Relaxed surfaces of AcCl3 (P63/m)

Miller indices refer to the conventional cell with roughly a = 7.7 Å, c = 4.6 Å. A slab's termination, or an adsorbate's site, needn't be the most stable one. Unless it was free, the lattice is the bulk crystal's, which may come from another functional.

A (0001) slab (6 Ac and 18 Cl atoms), relaxed in r2SCAN:
24
Lattice="7.7093 0 0 -3.8546 6.6764 0 0 0 27.2172" pbc="T T F"
Cl 1.067 2.668 7.75
Cl -2.077 4.418 7.75
Cl 1.01 6.266 7.75
Ac 3.855 2.225 8.203
Ac 0 4.451 9.973
Cl 2.624 0.555 10.269
Cl 5.917 1.995 10.269
Cl 3.023 4.127 10.269
Cl 0.846 2.624 12.414
Cl -2.005 4.632 12.414
Cl 1.159 6.097 12.414
Ac 3.855 2.225 12.581
Ac 0 4.451 14.637
Cl 2.696 0.58 14.803
Cl 5.859 2.045 14.803
Cl 3.009 4.052 14.803
Cl 0.832 2.55 16.948
Cl -2.062 4.681 16.948
Cl 1.231 6.122 16.948
Ac 3.855 2.225 17.244
Ac 0 4.451 19.014
Cl 2.844 0.41 19.467
Cl 5.932 2.258 19.467
Cl 2.788 4.008 19.467

A (10-10) slab (4 Ac and 12 Cl atoms), relaxed in r2SCAN:
16
Lattice="4.5669 0 0 0 7.7093 0 0 0 28" pbc="T T F"
Cl 3.425 2.964 7.896
Cl 3.425 5.935 9.34
Ac 1.142 3.834 9.577
Cl 1.142 0.865 9.923
Cl 3.425 3.033 11.444
Ac 3.425 0.016 11.774
Cl 1.142 5.705 11.962
Cl 1.142 1.179 13.428
Cl 3.425 6.53 14.572
Cl 3.425 2.004 16.038
Ac 1.142 7.694 16.227
Cl 1.142 4.676 16.556
Cl 3.425 6.844 18.078
Ac 3.425 3.875 18.423
Cl 1.142 1.774 18.66
Cl 1.142 4.745 20.104

A (10-11) slab (6 Ac and 18 Cl atoms), relaxed in r2SCAN:
24
Lattice="7.7093 0 0 3.8546 8.0889 0 0 0 26.7021" pbc="T T F"
Cl 1.796 0.032 7.978
Cl 3.429 3.661 8.077
Cl 8.837 6.865 8.678
Ac 3.873 6.317 9.389
Ac 3.833 1.304 9.832
Cl 6.87 1.125 10.131
Cl 5.097 4.041 10.933
Cl 5.905 7.462 11.338
Cl 1.869 2.84 11.616
Cl 10.372 6.29 12.097
Cl 4.674 1.141 12.787
Ac 7.699 0.881 13.034
Ac 3.865 3.922 13.668
Cl 6.89 3.662 13.915
Cl 5.046 6.601 14.606
Cl 1.986 1.963 15.086
Cl 9.514 5.43 15.364
Cl 6.467 0.762 15.769
Cl 4.694 3.678 16.571
Ac 7.731 3.499 16.87
Ac 3.836 6.575 17.313
Cl 6.581 6.027 18.024
Cl 8.135 1.142 18.625
Cl 9.768 4.771 18.724

A (11-22) slab (12 Ac and 36 Cl atoms), relaxed in r2SCAN:
48
Lattice="8.9604 0 0 0 13.3528 0 0 0 28.6975" pbc="T T F"
Cl 0.778 10.136 7.918
Cl 4.859 10.786 8.167
Cl 3.646 6.349 8.85
Cl 6.763 0.436 9.511
Ac 2.998 9.023 9.595
Ac 7.47 11.002 9.594
Cl 6.396 3.912 9.854
Cl 1.25 4.069 10.019
Cl 5.904 8.637 10.524
Cl 0.709 12.704 10.811
Cl 0.396 9.211 11.154
Ac 8.397 2.187 11.293
Ac 3.949 4.521 11.284
Cl 3.455 10.8 11.92
Cl 3.051 7.3 12.1
Cl 2.482 1.999 12.286
Cl 6.872 11.343 12.478
Cl 6.208 6.095 12.74
Cl 5.871 2.556 12.901
Ac 5.285 8.902 13.488
Ac 0.799 11.134 13.481
Cl 8.947 4.047 13.661
Cl 8.679 0.572 13.912
Cl 3.459 4.649 14.308
Cl 8.179 8.704 14.389
Cl 2.959 12.781 14.785
Cl 2.691 9.306 15.036
Ac 1.878 2.219 15.216
Ac 6.353 4.451 15.209
Cl 5.767 10.797 15.796
Cl 5.43 7.258 15.958
Cl 4.766 2.01 16.22
Cl 0.195 11.354 16.411
Cl 8.587 6.053 16.597
Cl 8.183 2.553 16.778
Ac 7.689 8.831 17.413
Ac 3.241 11.165 17.404
Cl 2.282 4.142 17.544
Cl 1.969 0.649 17.887
Cl 5.734 4.716 18.174
Cl 1.427 9.284 18.678
Cl 5.242 9.44 18.843
Ac 4.168 2.351 19.103
Ac 8.641 4.33 19.102
Cl 4.875 12.917 19.186
Cl 7.992 7.004 19.847
Cl 6.779 2.567 20.53
Cl 1.899 3.217 20.779

A (11-20) slab (6 Ac and 18 Cl atoms), relaxed in r2SCAN:
24
Lattice="4.5669 0 0 0 13.3528 0 0 0 27.5448" pbc="T T F"
Cl 3.425 8.952 8.001
Cl 1.142 6.124 8.696
Cl 1.142 2.831 8.965
Ac 1.142 8.859 9.887
Ac 3.425 4.426 9.984
Cl 3.425 10.798 10.739
Cl 3.425 7.231 11.115
Cl 3.425 2.029 11.77
Cl 1.142 4.667 11.996
Cl 1.142 12.791 12.591
Cl 1.142 9.29 12.896
Ac 3.425 11.13 13.739
Ac 1.142 2.222 13.806
Cl 3.425 4.063 14.649
Cl 3.425 0.562 14.953
Cl 3.425 8.685 15.549
Cl 1.142 11.324 15.774
Cl 1.142 6.122 16.43
Cl 1.142 2.554 16.806
Ac 1.142 8.927 17.561
Ac 3.425 4.494 17.658
Cl 3.425 10.522 18.58
Cl 3.425 7.228 18.848
Cl 1.142 4.401 19.544

A (21-30) slab (10 Ac and 30 Cl atoms), relaxed in r2SCAN:
40
Lattice="4.5669 0 0 0 20.3968 0 0 0 29.0898" pbc="T T F"
Cl 1.142 16.075 7.795
Cl 3.425 1.868 8.035
Cl 1.142 19.36 8.167
Ac 3.425 17.446 9.099
Ac 1.142 1.416 9.868
Cl 1.142 8.785 10.382
Cl 3.425 14.755 10.408
Cl 1.142 12.066 10.751
Cl 3.425 19.977 10.758
Cl 3.425 3.159 11.073
Cl 1.142 17.301 11.119
Ac 3.425 10.164 11.68
Ac 1.142 14.568 12.44
Cl 1.142 1.275 12.903
Cl 3.425 7.472 12.976
Cl 1.142 4.774 13.276
Cl 3.425 12.729 13.295
Cl 3.425 16.218 13.611
Cl 1.142 10.025 13.706
Ac 3.425 2.923 14.081
Ac 1.142 7.275 15.009
Cl 3.425 0.174 15.383
Cl 1.142 14.378 15.479
Cl 3.425 5.424 15.814
Cl 1.142 17.867 15.795
Cl 1.142 2.726 16.114
Cl 3.425 8.924 16.187
Ac 3.425 16.027 16.65
Ac 1.142 0.035 17.41
Cl 1.142 7.04 18.016
Cl 3.425 13.294 17.971
Cl 1.142 10.618 18.332
Cl 3.425 18.529 18.339
Cl 3.425 1.413 18.708
Cl 1.142 15.84 18.682
Ac 3.425 8.783 19.222
Ac 1.142 13.149 19.991
Cl 3.425 11.235 20.923
Cl 1.142 8.331 21.055
Cl 3.425 14.52 21.295

A (12-30) slab (10 Ac and 30 Cl atoms), relaxed in r2SCAN:
40
Lattice="4.5669 0 0 0 20.3968 0 0 0 30.6234" pbc="T T F"
Cl 3.425 15.701 7.983
Cl 1.142 13.059 9.18
Ac 1.142 15.965 9.854
Cl 1.142 9.872 10.055
Cl 3.425 18.027 10.323
Cl 3.425 2.591 10.483
Ac 3.425 11.63 10.756
Cl 3.425 14.594 11.361
Cl 1.142 20.34 11.725
Ac 1.142 2.866 12.355
Cl 1.142 12.248 12.685
Cl 1.142 16.962 12.727
Cl 3.425 4.933 12.815
Cl 3.425 9.618 12.965
Ac 3.425 18.935 13.203
Cl 3.425 1.504 13.861
Cl 1.142 7.238 14.256
Ac 1.142 10.198 14.926
Cl 1.142 19.509 15.145
Cl 1.142 3.861 15.222
Cl 3.425 12.165 15.402
Cl 3.425 16.914 15.478
Ac 3.425 5.828 15.698
Cl 3.425 8.789 16.367
Cl 1.142 14.522 16.762
Ac 1.142 17.487 17.42
Cl 1.142 6.408 17.659
Cl 1.142 11.093 17.808
Cl 3.425 3.778 17.938
Cl 3.425 19.461 17.896
Ac 3.425 13.16 18.268
Cl 3.425 16.083 18.899
Cl 1.142 1.432 19.262
Ac 1.142 4.396 19.867
Cl 1.142 13.436 20.14
Cl 1.142 18.396 20.301
Cl 3.425 6.155 20.569
Ac 3.425 0.061 20.77
Cl 3.425 2.967 21.444
Cl 1.142 0.325 22.641
